Relaxed crystal structures

LaCuAs2 (I4/mmm), relaxed in r2SCAN:
{"group": "I4/mmm", "cell": {"a": 4.013, "c": 20.684}, "sites": [["La", "4e", 0, 0, 0.1186], ["Cu", "4d", 0, 0.5, 0.25], ["As", "4c", 0, 0.5, 0], ["As", "4e", 0, 0, 0.3209]]}

LaCuAs2 (Fmm2), relaxed in r2SCAN:
{"group": "Fmm2", "cell": {"a": 5.694, "b": 20.667, "c": 5.698}, "sites": [["La", "8c", 0, 0.1202, 0], ["Cu", "8b", 0.25, 0.25, 0.2509], ["As", "8c", 0, 0.1789, 0.5006], ["As", "8d", 0.2209, 0, 0.7324]]}

LaCuAs2 (C2/m), relaxed in r2SCAN:
{"group": "C2/m", "cell": {"a": 5.697, "b": 5.694, "c": 10.367, "beta": 90.85}, "sites": [["La", "4i", 0.2559, 0, 0.2574], ["Cu", "4g", 0, 0.2494, 0], ["As", "4h", 0, 0.2198, 0.5], ["As", "4i", 0.247, 0, 0.8581]]}

YCuAs2 (I4/mmm), relaxed in r2SCAN:
{"group": "I4/mmm", "cell": {"a": 3.882, "c": 19.886}, "sites": [["Y", "4e", 0, 0, 0.1179], ["Cu", "4d", 0, 0.5, 0.25], ["As", "4c", 0, 0.5, 0], ["As", "4e", 0, 0, 0.3282]]}

TmCuAs2 (I4/mmm), relaxed in r2SCAN:
{"group": "I4/mmm", "cell": {"a": 3.837, "c": 19.689}, "sites": [["Tm", "4e", 0, 0, 0.1181], ["Cu", "4d", 0, 0.5, 0.25], ["As", "4c", 0, 0.5, 0], ["As", "4e", 0, 0, 0.3306]]}
